Relaxed surfaces of OS7Ag24Br8 (P-1)

Miller indices refer to the conventional cell with roughly a = 9.5 Å, b = 9.5 Å, c = 11.8 Å, alpha = 66.2°, beta = 66.2°, gamma = 90.0°. A slab's termination, or an adsorbate's site, needn't be the most stable one. Unless it was free, the lattice is the bulk crystal's, which may come from another functional.

A (001) slab (48 Ag, 16 Br, 2 O and 14 S atoms), relaxed in r2SCAN with the first 40 atoms held:
80
Lattice="9.5555 0 0 -0.1836 9.5837 0 0 0 32.1594" pbc="T T F"
Ag 7.176 9.563 12.325
Ag 0.229 7.144 12.531
Ag 4.894 2.456 13.004
S 0.104 4.743 13.047
Ag 2.601 4.711 13.041
O 4.882 4.743 13.047
S 0.013 9.535 13.047
S 4.79 9.535 13.047
Ag 7.163 4.774 13.053
Ag 4.87 7.03 13.09
Ag -0.021 2.341 13.562
Ag 2.404 9.506 13.768
Br 2.538 2.478 15.338
Br 7.132 2.529 15.276
Ag 4.77 4.631 15.326
Ag 0.234 5.831 15.346
Br 7.062 6.998 15.277
Br 2.722 7.077 15.418
Ag 9.214 8.875 15.474
Ag 5.49 9.581 15.455
Ag -0.014 2.24 16.685
Ag 3.092 0.15 16.783
S -0.077 4.667 17.634
Ag 4.978 7.085 17.659
S 0.702 0.01 17.766
Ag 7.798 0.086 17.824
S 4.572 4.635 17.813
Ag 7.032 4.559 17.755
Ag 0.113 7.143 17.92
S 5.168 9.562 17.945
Ag 2.182 4.495 18.795
Ag 5.289 2.405 18.894
Ag 9.156 4.647 20.124
Ag 5.433 5.354 20.104
Br 2.736 2.167 20.241
Br 2.369 7.151 20.161
Ag 4.857 8.397 20.233
Ag 0.504 0.014 20.252
Br 7.698 2.115 20.303
Br 7.584 7.23 20.302
S 4.968 0.016 8.063
S 0.203 4.804 8.095
S -0.05 9.541 8.132
Ag 0.174 2.382 8.346
S 4.928 4.823 8.282
Ag 2.553 0.275 8.428
Ag 4.993 2.411 8.439
Ag 7.352 4.492 8.504
Ag 2.549 4.194 8.859
Ag 7.327 0.45 8.977
Ag 4.928 7.254 8.995
Ag 0.189 7.179 9.199
Ag 4.751 0.145 10.558
Ag 0.395 0.195 10.578
Ag 0.127 4.614 10.568
Br 7.225 7.107 10.745
Ag 4.887 4.769 10.771
Br 2.601 7.133 10.79
Br 2.558 2.312 11.04
Br 7.3 2.548 10.973
Ag 7.088 9.509 21.76
Ag 5.008 1.889 21.929
Ag 2.964 4.489 22.125
S 5.473 4.411 22.429
S 0.416 4.841 22.442
O 0.48 0.302 22.471
Ag 0.373 2.437 22.662
Ag 1.732 7.106 22.833
S 4.694 8.971 22.755
Ag 2.6 0.238 22.985
Ag 4.721 6.496 23.692
Ag 8.834 8.544 23.694
Ag 7.975 4.36 23.874
Ag 6.204 0.72 24.291
Ag 4.442 3.229 24.393
Ag 1.594 4.112 24.672
Br 7.379 6.956 24.93
Br 2.516 6.615 25.349
Br 2.593 1.881 25.605
Br 7.044 2.639 25.694

A (001) slab (48 Ag, 16 Br, 2 O and 14 S atoms), relaxed in r2SCAN with the first 48 atoms held:
80
Lattice="9.5555 0 0 -0.1836 9.5837 0 0 0 33.4868" pbc="T T F"
Ag 0.551 0.611 11.966
Br 7.043 2.408 12.023
Ag 4.091 9.488 11.986
Ag -0.025 3.655 12.095
Ag 4.994 4.855 12.114
Br 7.226 7.008 12.103
Br 2.702 2.487 12.164
Br 2.632 6.956 12.165
Ag 7.176 9.563 13.672
Ag 0.229 7.144 13.878
Ag 4.894 2.456 14.351
S 0.104 4.743 14.394
Ag 2.601 4.711 14.388
O 4.882 4.743 14.394
Ag 7.163 4.774 14.4
Ag 4.87 7.03 14.437
S 0.013 9.535 14.394
S 4.79 9.535 14.394
Ag -0.021 2.341 14.909
Ag 2.404 9.506 15.115
Br 7.132 2.529 16.623
Br 7.062 6.998 16.624
Br 2.538 2.478 16.685
Ag 4.77 4.631 16.673
Ag 0.234 5.831 16.693
Br 2.722 7.077 16.765
Ag 9.214 8.875 16.821
Ag 5.49 9.581 16.802
Ag -0.014 2.24 18.032
Ag 3.092 0.15 18.13
S -0.077 4.667 18.981
Ag 4.978 7.085 19.006
S 0.702 0.01 19.113
Ag 7.032 4.559 19.102
Ag 7.798 0.086 19.171
S 4.572 4.635 19.16
Ag 0.113 7.143 19.267
S 5.168 9.562 19.292
Ag 2.182 4.495 20.142
Ag 5.289 2.405 20.241
Ag 9.156 4.647 21.471
Ag 5.433 5.354 21.451
Br 2.369 7.151 21.508
Ag 0.504 0.014 21.599
Br 7.698 2.115 21.65
Br 2.736 2.167 21.588
Br 7.584 7.23 21.649
Ag 4.857 8.397 21.58
Br 7.683 7.024 6.223
Ag 6.194 5.87 7.869
Ag 9.006 5.877 8.02
S 4.39 9.406 9.402
Ag 2.845 4.643 9.515
Ag 0.143 2.267 9.557
S 5.21 4.615 9.618
S 0.49 4.655 9.734
Ag 1.995 9.395 9.692
S 9.13 9.463 9.652
Ag 4.783 2.207 9.865
Ag 4.689 7.044 10.007
Ag 0.19 7.126 10.62
Ag 6.702 9.422 10.578
Ag 2.736 4.746 23.014
Ag 5.022 2.436 23.553
Ag 2.554 9.549 23.663
Ag 7.557 9.206 23.816
O 0.287 9.465 23.809
Ag 7.462 4.613 23.949
S 0.33 4.709 23.942
S 5.083 4.899 23.916
S 5.051 9.52 23.878
Ag 9.167 2.136 24.109
Ag 0.411 7.215 24.136
Ag 4.074 7.16 24.507
Ag 1.794 3.404 25.393
Ag 1.222 0.493 26.045
Ag 5.425 1.234 26.094
Br 2.15 7.564 26.366
Br 8.076 1.265 26.509
Br 3.141 2.142 27.129
